Relaxed crystal structures

Ga7Ti8IrO28 (P1), relaxed in HSE06:
{"group": "P1", "cell": {"a": 6.981, "b": 11.463, "c": 8.036, "alpha": 114.62, "beta": 86.72, "gamma": 73.76}, "sites": [["Ir", "1a", 0.4187, 0.1615, 0.1957], ["Ga", "1a", 0.905, 0.1806, 0.7265], ["Ga", "1a", 0.9087, 0.6897, 0.9283], ["Ga", "1a", 0.4142, 0.6881, 0.4341], ["Ga", "1a", 0.5829, 0.8292, 0.7717], ["Ga", "1a", 0.0966, 0.81, 0.2562], ["Ga", "1a", 0.5812, 0.3029, 0.5517], ["Ga", "1a", 0.0684, 0.3161, 0.0642], ["Ti", "1a", 0.4455, 0.6164, 0.8907], ["Ti", "1a", 0.936, 0.6174, 0.4034], ["Ti", "1a", 0.9626, 0.1018, 0.2328], ["Ti", "1a", 0.4459, 0.1284, 0.7739], ["Ti", "1a", 0.5516, 0.3901, 0.0945], ["Ti", "1a", 0.0573, 0.3793, 0.5877], ["Ti", "1a", 0.5565, 0.8805, 0.3077], ["Ti", "1a", 0.0438, 0.88, 0.7525], ["O", "1a", -0.0002, 0.9797, 0.9965], ["O", "1a", 0.5164, 0.9827, 0.5597], ["O", "1a", 0.9806, 0.4893, 0.4833], ["O", "1a", 0.5073, 0.508, 0.0008], ["O", "1a", 0.1196, 0.1999, 0.1839], ["O", "1a", 0.6007, 0.2255, 0.7237], ["O", "1a", 0.1716, 0.7116, 0.9865], ["O", "1a", 0.6661, 0.7237, 0.4956], ["O", "1a", 0.8851, 0.7719, 0.7587], ["O", "1a", 0.3872, 0.7745, 0.277], ["O", "1a", 0.3288, 0.2841, 0.4777], ["O", "1a", 0.8221, 0.2838, 0.9955], ["O", "1a", 0.4604, 0.0064, 0.2477], ["O", "1a", 0.9501, 0.0041, 0.6776], ["O", "1a", 0.5053, 0.5033, 0.3302], ["O", "1a", 0.0074, 0.5022, 0.8183], ["O", "1a", 0.5089, 0.0234, 0.9064], ["O", "1a", 0.0356, 0.9925, 0.3365], ["O", "1a", 0.5003, 0.4895, 0.6621], ["O", "1a", 0.978, 0.5024, 0.1687], ["O", "1a", 0.6087, 0.7268, 0.9123], ["O", "1a", 0.1078, 0.7245, 0.4245], ["O", "1a", 0.6845, 0.1862, 0.2889], ["O", "1a", 0.1695, 0.2068, 0.7965], ["O", "1a", 0.3703, 0.2922, 0.0705], ["O", "1a", 0.8944, 0.2657, 0.5643], ["O", "1a", 0.8341, 0.7866, 0.195], ["O", "1a", 0.3285, 0.7988, 0.6971]]}

Ga7Ti8IrO28 (P1), relaxed in HSE06:
{"group": "P1", "cell": {"a": 6.981, "b": 9.862, "c": 8.021, "alpha": 95, "beta": 86.83, "gamma": 90.29}, "sites": [["Ir", "1a", 0.5001, 0.1608, 0.1149], ["Ga", "1a", 0.9943, 0.1832, 0.6385], ["Ga", "1a", 0.7496, 0.6964, 0.0856], ["Ga", "1a", 0.2602, 0.6813, 0.5888], ["Ga", "1a", 0.4968, 0.8291, 0.8532], ["Ga", "1a", 0.0054, 0.8109, 0.3514], ["Ga", "1a", 0.7354, 0.3015, 0.3984], ["Ga", "1a", 0.2262, 0.3193, 0.9054], ["Ti", "1a", 0.2479, 0.6197, 0.0867], ["Ti", "1a", 0.7495, 0.6163, 0.5778], ["Ti", "1a", 0.0173, 0.1034, 0.1819], ["Ti", "1a", 0.5077, 0.1293, 0.71], ["Ti", "1a", 0.7441, 0.3936, 0.901], ["Ti", "1a", 0.2504, 0.3775, 0.3916], ["Ti", "1a", 0.4963, 0.8785, 0.3722], ["Ti", "1a", 0.9876, 0.8822, 0.8135], ["O", "1a", 0.0088, 0.9844, 0.0036], ["O", "1a", 0.4988, 0.982, 0.5719], ["O", "1a", 0.2353, 0.4913, 0.234], ["O", "1a", 0.7523, 0.5105, 0.7447], ["O", "1a", 0.2205, 0.2068, 0.0891], ["O", "1a", 0.7136, 0.2243, 0.6098], ["O", "1a", 0.0252, 0.7178, 0.1302], ["O", "1a", 0.53, 0.7207, 0.6286], ["O", "1a", 0.7681, 0.7865, 0.8813], ["O", "1a", 0.2782, 0.7652, 0.3821], ["O", "1a", 0.4736, 0.2816, 0.335], ["O", "1a", 0.9627, 0.2879, 0.8542], ["O", "1a", 0.4692, 0.0038, 0.2454], ["O", "1a", 0.9519, 0.0053, 0.6748], ["O", "1a", 0.7516, 0.5096, 0.075], ["O", "1a", 0.268, 0.4956, 0.5648], ["O", "1a", 0.516, 0.0248, 0.895], ["O", "1a", 0.0374, 0.9924, 0.3404], ["O", "1a", 0.7466, 0.4882, 0.4146], ["O", "1a", 0.228, 0.5053, 0.9104], ["O", "1a", 0.4694, 0.7263, 0.0482], ["O", "1a", 0.975, 0.7236, 0.5601], ["O", "1a", 0.7794, 0.1845, 0.1937], ["O", "1a", 0.2707, 0.2083, 0.6949], ["O", "1a", 0.5156, 0.2934, 0.9247], ["O", "1a", 0.028, 0.2662, 0.4298], ["O", "1a", 0.7273, 0.7837, 0.3094], ["O", "1a", 0.2302, 0.7967, 0.7921]]}

Ga7RhTi8O28 (P1), relaxed in r2SCAN:
{"group": "P1", "cell": {"a": 10.311, "b": 9.923, "c": 5.398, "alpha": 95.96, "beta": 97.55, "gamma": 83.23}, "sites": [["Rh", "1a", 0.1915, 0.1632, 0.6041], ["Ga", "1a", 0.6924, 0.1604, 0.618], ["Ga", "1a", 0.3345, 0.6917, 0.8503], ["Ga", "1a", 0.836, 0.6901, 0.8432], ["Ga", "1a", 0.3122, 0.8285, 0.364], ["Ga", "1a", 0.8147, 0.8273, 0.3568], ["Ga", "1a", 0.1678, 0.3124, 0.1299], ["Ga", "1a", 0.6612, 0.3095, 0.1378], ["Ti", "1a", 0.0758, 0.6208, 0.3507], ["Ti", "1a", 0.5819, 0.6217, 0.3462], ["Ti", "1a", 0.4102, 0.1182, 0.2261], ["Ti", "1a", 0.9075, 0.1132, 0.2207], ["Ti", "1a", 0.4307, 0.3862, 0.6385], ["Ti", "1a", 0.9239, 0.3845, 0.6376], ["Ti", "1a", 0.0716, 0.8799, 0.8145], ["Ti", "1a", 0.5742, 0.8819, 0.8163], ["O", "1a", 0.9701, 0.9651, 0.0505], ["O", "1a", 0.4933, 0.9754, 0.071], ["O", "1a", -0.0105, 0.495, 0.461], ["O", "1a", 0.5139, 0.5092, 0.516], ["O", "1a", 0.0636, 0.206, 0.2959], ["O", "1a", 0.5562, 0.2258, 0.3312], ["O", "1a", 0.4414, 0.7178, 0.1704], ["O", "1a", 0.9453, 0.7181, 0.1599], ["O", "1a", 0.4373, 0.782, 0.6621], ["O", "1a", 0.9439, 0.7676, 0.6459], ["O", "1a", 0.0694, 0.2936, 0.8067], ["O", "1a", 0.5607, 0.2836, 0.8207], ["O", "1a", 0.0907, 0.0179, 0.659], ["O", "1a", 0.6024, 0.012, 0.6452], ["O", "1a", 0.3363, 0.5071, 0.8227], ["O", "1a", 0.8389, 0.5061, 0.831], ["O", "1a", 0.3134, 0.0191, 0.4092], ["O", "1a", 0.8129, 1.0161, 0.4135], ["O", "1a", 0.1671, 0.5, 0.1642], ["O", "1a", 0.6661, 0.4947, 0.1597], ["O", "1a", 0.1979, 0.7394, 0.5422], ["O", "1a", 0.701, 0.7387, 0.5392], ["O", "1a", 0.2964, 0.184, 0.9655], ["O", "1a", 0.7927, 0.1912, 0.9658], ["O", "1a", 0.3011, 0.2862, 0.4403], ["O", "1a", 0.8, 0.2718, 0.4556], ["O", "1a", 0.2112, 0.805, 0.0356], ["O", "1a", 0.7114, 0.7968, 0.0321]]}

Ga8Ti8O27S (P1), relaxed in HSE06:
{"group": "P1", "cell": {"a": 6.879, "b": 9.988, "c": 8.273, "alpha": 88.33, "beta": 86.7, "gamma": 89.98}, "sites": [["Ga", "1a", 0.4949, 0.205, 0.173], ["Ga", "1a", 0.9966, 0.1989, 0.6729], ["Ga", "1a", 0.7577, 0.6951, 0.0877], ["Ga", "1a", 0.2473, 0.6927, 0.5973], ["Ga", "1a", 0.5128, 0.8152, 0.8309], ["Ga", "1a", 0.0106, 0.8129, 0.3336], ["Ga", "1a", 0.7543, 0.3185, 0.4155], ["Ga", "1a", 0.2434, 0.3194, 0.9187], ["Ti", "1a", 0.244, 0.6168, 0.0709], ["Ti", "1a", 0.7428, 0.6188, 0.5701], ["Ti", "1a", 1, 0.1182, 0.1731], ["Ti", "1a", 0.4982, 0.1245, 0.6522], ["Ti", "1a", 0.755, 0.4025, 0.9214], ["Ti", "1a", 0.2567, 0.4, 0.4219], ["Ti", "1a", 0.5073, 0.8757, 0.3595], ["Ti", "1a", 1.0056, 0.8991, 0.8402], ["O", "1a", 1.0015, 0.0139, 0.0017], ["O", "1a", 0.4988, 1.0177, 0.48], ["O", "1a", 0.2509, 0.5096, 0.2477], ["O", "1a", 0.7408, 0.5142, 0.7485], ["O", "1a", 0.2108, 0.2337, 0.1303], ["O", "1a", 0.7214, 0.2271, 0.6226], ["O", "1a", 0.0374, 0.734, 0.1244], ["O", "1a", 0.5339, 0.7378, 0.6167], ["O", "1a", 0.7859, 0.7935, 0.8817], ["O", "1a", 0.2806, 0.7819, 0.3868], ["O", "1a", 0.4683, 0.2873, 0.3803], ["O", "1a", 0.9636, 0.2888, 0.8736], ["S", "1a", 0.4777, 0.9876, 0.1244], ["O", "1a", 0.9934, 0.0142, 0.6792], ["O", "1a", 0.7927, 0.5135, 0.0746], ["O", "1a", 0.2832, 0.5124, 0.5769], ["O", "1a", 0.5249, 0.9978, 0.7931], ["O", "1a", 0.0072, 0.9966, 0.329], ["O", "1a", 0.7295, 0.5, 0.421], ["O", "1a", 0.2148, 0.5025, 0.9195], ["O", "1a", 0.4822, 0.7026, 0.0257], ["O", "1a", 0.9743, 0.7153, 0.541], ["O", "1a", 0.78, 0.2263, 0.2181], ["O", "1a", 0.2779, 0.2254, 0.7197], ["O", "1a", 0.5236, 0.3086, 0.9732], ["O", "1a", 0.0322, 0.2974, 0.4692], ["O", "1a", 0.7278, 0.7714, 0.3009], ["O", "1a", 0.2262, 0.7876, 0.7949]]}

Ga8Ti8O27S (P1), relaxed in HSE06:
{"group": "P1", "cell": {"a": 6.429, "b": 8.145, "c": 10.413, "alpha": 103.09, "beta": 94.56, "gamma": 95.44}, "sites": [["Ga", "1a", 0, 0, 0], ["Ga", "1a", 0.0397, 0.4173, 0.6086], ["Ga", "1a", 0.2236, 0.1245, 0.4855], ["Ga", "1a", 0.2987, 0.7875, 0.119], ["Ga", "1a", 0.4994, 0.5015, 0.9999], ["Ga", "1a", 0.5477, 0.9177, 0.6073], ["Ga", "1a", 0.7406, 0.6308, 0.4927], ["Ga", "1a", 0.7989, 0.2868, 0.113], ["Ti", "1a", 0.0953, 0.8581, 0.7045], ["Ti", "1a", 0.1972, 0.6756, 0.4002], ["Ti", "1a", 0.3293, 0.2727, 0.2156], ["Ti", "1a", 0.4445, 0.074, 0.9135], ["Ti", "1a", 0.5838, 0.3418, 0.6925], ["Ti", "1a", 0.6941, 0.177, 0.396], ["Ti", "1a", 0.8307, 0.7737, 0.2162], ["Ti", "1a", 0.956, 0.5678, 0.9073], ["O", "1a", 0.0493, 0.1965, 0.1424], ["O", "1a", 0.0571, 0.7106, 0.8082], ["O", "1a", 0.0926, 0.6191, 0.5567], ["O", "1a", 0.1066, 0.0428, 0.8475], ["O", "1a", 0.1611, 0.7972, 0.268], ["O", "1a", 0.2047, 0.925, 0.5387], ["O", "1a", 0.2132, 0.5717, 0.0017], ["O", "1a", 0.2632, 0.4706, 0.3033], ["O", "1a", 0.3033, 0.3286, 0.6199], ["O", "1a", 0.3159, 0.9794, 0.0537], ["O", "1a", 0.3741, 0.146, 0.3463], ["O", "1a", 0.4163, 0.9059, 0.7564], ["O", "1a", 0.4213, 0.2976, 0.0494], ["O", "1a", 0.4851, 0.7229, 0.4692], ["O", "1a", 0.5247, 0.2328, 0.8161], ["O", "1a", 0.5522, 0.6978, 0.1482], ["O", "1a", 0.6013, 0.1203, 0.5587], ["O", "1a", 0.6555, 0.2912, 0.2593], ["O", "1a", 0.7081, 0.4237, 0.5353], ["O", "1a", 0.7186, 0.0753, 0.9854], ["O", "1a", 0.7636, 0.9726, 0.303], ["O", "1a", 0.8045, 0.4745, 0.0456], ["O", "1a", 0.8132, 0.8374, 0.6284], ["O", "1a", 0.8754, 0.6466, 0.3457], ["O", "1a", 0.911, 0.3853, 0.758], ["O", "1a", 0.9349, 0.8001, 0.0529], ["O", "1a", 0.9792, 0.2248, 0.4638], ["S", "1a", 0.5863, 0.6161, 0.8308]]}

Ga8Ti8O27S (P1), relaxed in HSE06:
{"group": "P1", "cell": {"a": 6.911, "b": 10.009, "c": 8.374, "alpha": 89.72, "beta": 86.27, "gamma": 90.29}, "sites": [["Ga", "1a", 0.494, 0.185, 0.188], ["Ga", "1a", 0.9892, 0.178, 0.6738], ["Ga", "1a", 0.7303, 0.6963, 0.1066], ["Ga", "1a", 0.2454, 0.6856, 0.5984], ["Ga", "1a", 0.4901, 0.7994, 0.8483], ["Ga", "1a", 0.0064, 0.809, 0.3479], ["Ga", "1a", 0.7429, 0.3009, 0.4316], ["Ga", "1a", 0.2309, 0.2947, 0.9245], ["Ti", "1a", 0.2205, 0.6026, 0.0932], ["Ti", "1a", 0.7432, 0.6107, 0.5838], ["Ti", "1a", 1.0007, 0.104, 0.1883], ["Ti", "1a", 0.4982, 0.1059, 0.697], ["Ti", "1a", 0.8541, 0.4294, 0.9305], ["Ti", "1a", 0.2488, 0.3865, 0.4332], ["Ti", "1a", 0.4924, 0.8905, 0.3586], ["Ti", "1a", 0.9905, 0.8837, 0.8544], ["O", "1a", 0.0013, -0.0074, 0.0211], ["O", "1a", 0.4969, 0.9965, 0.5261], ["O", "1a", 0.2393, 0.4991, 0.2621], ["O", "1a", 0.7994, 0.5199, 0.76], ["O", "1a", 0.2118, 0.214, 0.1387], ["O", "1a", 0.7212, 0.2037, 0.6245], ["O", "1a", 0.0313, 0.7229, 0.1456], ["O", "1a", 0.5249, 0.712, 0.6457], ["O", "1a", 0.7654, 0.7848, 0.9062], ["O", "1a", 0.2805, 0.7782, 0.3978], ["O", "1a", 0.4627, 0.2799, 0.385], ["O", "1a", 0.9671, 0.2606, 0.8818], ["O", "1a", 0.4709, 0.0021, 0.2013], ["O", "1a", 0.9694, -0.0056, 0.6972], ["O", "1a", 0.7756, 0.5174, 0.1022], ["O", "1a", 0.2648, 0.5026, 0.5876], ["O", "1a", 0.4927, 0.9815, 0.8451], ["O", "1a", 0.0213, 0.9905, 0.346], ["O", "1a", 0.7203, 0.4839, 0.4462], ["O", "1a", 0.1389, 0.4774, 0.9502], ["O", "1a", 0.4528, 0.6936, 0.0415], ["O", "1a", 0.9666, 0.7106, 0.5408], ["O", "1a", 0.778, 0.2029, 0.2396], ["O", "1a", 0.2677, 0.2016, 0.715], ["S", "1a", 0.5548, 0.286, 0.9466], ["O", "1a", 0.028, 0.284, 0.4776], ["O", "1a", 0.7133, 0.7838, 0.3049], ["O", "1a", 0.2061, 0.7709, 0.8018]]}

PbGa8Ti7O28 (P1), relaxed in HSE06:
{"group": "P1", "cell": {"a": 6.44, "b": 8.17, "c": 10.504, "alpha": 103.53, "beta": 94.06, "gamma": 95.92}, "sites": [["Pb", "1a", 0, 0, 0], ["Ga", "1a", 0.035, 0.46, 0.0928], ["Ga", "1a", 0.0917, 0.1061, 0.7063], ["Ga", "1a", 0.2872, 0.818, 0.5974], ["Ga", "1a", 0.3452, 0.257, 0.2204], ["Ga", "1a", 0.5501, 0.9649, 0.1054], ["Ga", "1a", 0.6025, 0.6097, 0.7135], ["Ga", "1a", 0.7973, 0.322, 0.5986], ["Ga", "1a", 0.8269, 0.7375, 0.2104], ["Ti", "1a", 0.1373, 0.576, 0.8102], ["Ti", "1a", 0.2492, 0.3921, 0.5076], ["Ti", "1a", 0.3824, 0.6795, 0.2993], ["Ti", "1a", 0.495, 0.482, 0.9922], ["Ti", "1a", 0.6188, 0.0799, 0.807], ["Ti", "1a", 0.7351, 0.8901, 0.5075], ["Ti", "1a", 0.8895, 0.1872, 0.3125], ["O", "1a", 0.0126, 0.8956, 0.58], ["O", "1a", 0.0141, 0.2648, 0.1527], ["O", "1a", 0.0921, 0.7722, 0.8963], ["O", "1a", 0.1045, 0.6682, 0.2251], ["O", "1a", 0.1133, 0.3025, 0.6527], ["O", "1a", 0.1759, 0.4574, 0.9468], ["O", "1a", 0.2114, 0.2035, 0.3617], ["O", "1a", 0.2319, 0.6154, 0.6443], ["O", "1a", 0.3043, 0.0605, 0.0812], ["O", "1a", 0.3199, 0.5267, 0.3977], ["O", "1a", 0.3363, 0.0133, 0.7398], ["O", "1a", 0.3995, 0.4508, 0.1582], ["O", "1a", 0.4068, 0.859, 0.4494], ["O", "1a", 0.4614, 0.5969, 0.8575], ["O", "1a", 0.5094, 0.7606, 0.152], ["O", "1a", 0.5234, 0.4007, 0.5816], ["O", "1a", 0.5554, 0.2804, 0.9007], ["O", "1a", 0.6138, 0.8097, 0.661], ["O", "1a", 0.6177, 0.1815, 0.2343], ["O", "1a", 0.6601, 0.9646, 0.9458], ["O", "1a", 0.7114, 0.7075, 0.3615], ["O", "1a", 0.714, 0.1211, 0.6474], ["O", "1a", 0.7792, 0.5462, 0.0657], ["O", "1a", 0.8086, 0.0443, 0.4134], ["O", "1a", 0.8505, 0.5168, 0.7398], ["O", "1a", 0.879, 0.9471, 0.1701], ["O", "1a", 0.9175, 0.3734, 0.4519], ["O", "1a", 0.9413, 0.1156, 0.8482]]}

PbGa8Ti7O28 (P1), relaxed in HSE06:
{"group": "P1", "cell": {"a": 6.832, "b": 10.039, "c": 8.179, "alpha": 97.4, "beta": 86.71, "gamma": 88.22}, "sites": [["Pb", "1a", 0.5264, 0.1487, 0.1232], ["Ga", "1a", 1.009, 0.1794, 0.6496], ["Ga", "1a", 0.7448, 0.6954, 0.078], ["Ga", "1a", 0.2566, 0.688, 0.5744], ["Ga", "1a", 0.4914, 0.8182, 0.8471], ["Ga", "1a", -0.018, 0.8088, 0.3502], ["Ga", "1a", 0.7488, 0.3026, 0.42], ["Ga", "1a", 0.2333, 0.312, 0.9242], ["Ti", "1a", 0.2583, 0.6148, 0.0979], ["Ti", "1a", 0.7595, 0.6117, 0.582], ["Ti", "1a", 1.0628, 0.0916, 0.2167], ["Ti", "1a", 0.5302, 0.1144, 0.7031], ["Ti", "1a", 0.7434, 0.3946, 0.8913], ["Ti", "1a", 0.2493, 0.3828, 0.3964], ["Ga", "1a", 0.467, 0.8842, 0.3493], ["Ti", "1a", 0.9808, 0.8928, 0.8348], ["O", "1a", 0.0178, -0.0143, 0.032], ["O", "1a", 0.5105, -0.0107, 0.5434], ["O", "1a", 0.2581, 0.4966, 0.2456], ["O", "1a", 0.7661, 0.5095, 0.7424], ["O", "1a", 0.2245, 0.2293, 0.1195], ["O", "1a", 0.7244, 0.2304, 0.6227], ["O", "1a", 0.0208, 0.7085, 0.133], ["O", "1a", 0.529, 0.713, 0.6295], ["O", "1a", 0.7756, 0.7831, 0.8824], ["O", "1a", 0.2745, 0.7635, 0.3742], ["O", "1a", 0.481, 0.2861, 0.368], ["O", "1a", 0.9701, 0.293, 0.8643], ["O", "1a", 0.3621, 1.0095, 0.2265], ["O", "1a", 0.9301, 0.0176, 0.7102], ["O", "1a", 0.7342, 0.5111, 0.0677], ["O", "1a", 0.247, 0.5047, 0.5695], ["O", "1a", 0.5259, 1.0072, 0.882], ["O", "1a", 0.0114, 0.9897, 0.3728], ["O", "1a", 0.7692, 0.4838, 0.4148], ["O", "1a", 0.2544, 0.4931, 0.9247], ["O", "1a", 0.4612, 0.7272, 0.0366], ["O", "1a", 0.9643, 0.7271, 0.5481], ["O", "1a", 0.8044, 0.1857, 0.2164], ["O", "1a", 0.2803, 0.195, 0.716], ["O", "1a", 0.5395, 0.2729, 0.9279], ["O", "1a", 0.0479, 0.2568, 0.4445], ["O", "1a", 0.7079, 0.8, 0.2864], ["O", "1a", 0.2214, 0.8044, 0.7811]]}
